Relaxed crystal structures

SrGdAu2Sb2 (P63/mmc), relaxed in r2SCAN+rVV10:
{"group": "P6_3/mmc", "cell": {"a": 4.586, "c": 17.254}, "sites": [["Sr", "2a", 0, 0, 0], ["Gd", "2b", 0, 0, 0.25], ["Au", "4f", "1/3", "2/3", 0.162], ["Sb", "4f", "1/3", "2/3", 0.6209]]}

GdAuSb (P63/mmc), relaxed in r2SCAN+rVV10:
{"group": "P6_3/mmc", "cell": {"a": 4.542, "c": 16.483}, "sites": [["Gd", "2a", 0, 0, 0], ["Gd", "2b", 0, 0, 0.25], ["Au", "4f", "1/3", "2/3", 0.1631], ["Sb", "4f", "1/3", "2/3", 0.6076]]}

Gd2In (P63/mmc), relaxed in r2SCAN+rVV10:
{"group": "P6_3/mmc", "cell": {"a": 5.408, "c": 6.717}, "sites": [["Gd", "2a", 0, 0, 0], ["Gd", "2d", "1/3", "2/3", 0.75], ["In", "2c", "1/3", "2/3", 0.25]]}

GdTh2Sb3 (P63/mmc), relaxed in r2SCAN+rVV10:
{"group": "P6_3/mmc", "cell": {"a": 4.45, "c": 22.238}, "sites": [["Gd", "2a", 0, 0, 0], ["Th", "4f", "1/3", "2/3", 0.662], ["Sb", "4f", "1/3", "2/3", 0.0793], ["Sb", "2b", 0, 0, 0.25]]}

GdTh2SbAs2 (P63/mmc), relaxed in r2SCAN+rVV10:
{"group": "P6_3/mmc", "cell": {"a": 4.281, "c": 21.287}, "sites": [["Gd", "2a", 0, 0, 0], ["Th", "4f", "1/3", "2/3", 0.653], ["As", "4f", "1/3", "2/3", 0.0765], ["Sb", "2b", 0, 0, 0.25]]}

GdAs (Fm-3m), relaxed in r2SCAN+rVV10:
{"group": "Fm-3m", "cell": {"a": 5.862}, "sites": [["Gd", "4a", 0, 0, 0], ["As", "4b", 0.5, 0.5, 0.5]]}

GdPa2Sb3 (P63/mmc), relaxed in PBE:
{"group": "P6_3/mmc", "cell": {"a": 4.355, "c": 22.131}, "sites": [["Gd", "2a", 0, 0, 0], ["Pa", "4f", "1/3", "2/3", 0.6641], ["Sb", "4f", "1/3", "2/3", 0.083], ["Sb", "2b", 0, 0, 0.25]]}

GdTh2OsSb2 (P63/mmc), relaxed in r2SCAN+rVV10:
{"group": "P6_3/mmc", "cell": {"a": 4.192, "c": 22.768}, "sites": [["Gd", "2a", 0, 0, 0], ["Th", "4f", "1/3", "2/3", 0.6753], ["Sb", "4f", "1/3", "2/3", 0.0834], ["Os", "2b", 0, 0, 0.25]]}

ThOs (P63/mmc), relaxed in r2SCAN+rVV10:
{"group": "P6_3/mmc", "cell": {"a": 3.892, "c": 7.255}, "sites": [["Th", "2a", 0, 0, 0], ["Os", "2c", "1/3", "2/3", 0.25]]}

GdTh2As2Te (P63/mmc), relaxed in r2SCAN+rVV10:
{"group": "P6_3/mmc", "cell": {"a": 4.207, "c": 21.804}, "sites": [["Gd", "2a", 0, 0, 0], ["Th", "4f", "1/3", "2/3", 0.6522], ["As", "4f", "1/3", "2/3", 0.0757], ["Te", "2b", 0, 0, 0.25]]}

GdTh2As2Te (P63/mmc), relaxed in PBE:
{"group": "P6_3/mmc", "cell": {"a": 4.221, "c": 21.93}, "sites": [["Gd", "2a", 0, 0, 0], ["Th", "4f", "1/3", "2/3", 0.6521], ["As", "4f", "1/3", "2/3", 0.0758], ["Te", "2b", 0, 0, 0.25]]}

GdPt2Sn (P63/mmc), relaxed in r2SCAN+rVV10:
{"group": "P6_3/mmc", "cell": {"a": 4.53, "c": 9.1}, "sites": [["Gd", "2c", "1/3", "2/3", 0.25], ["Pt", "4f", "1/3", "2/3", 0.5877], ["Sn", "2a", 0, 0, 0]]}
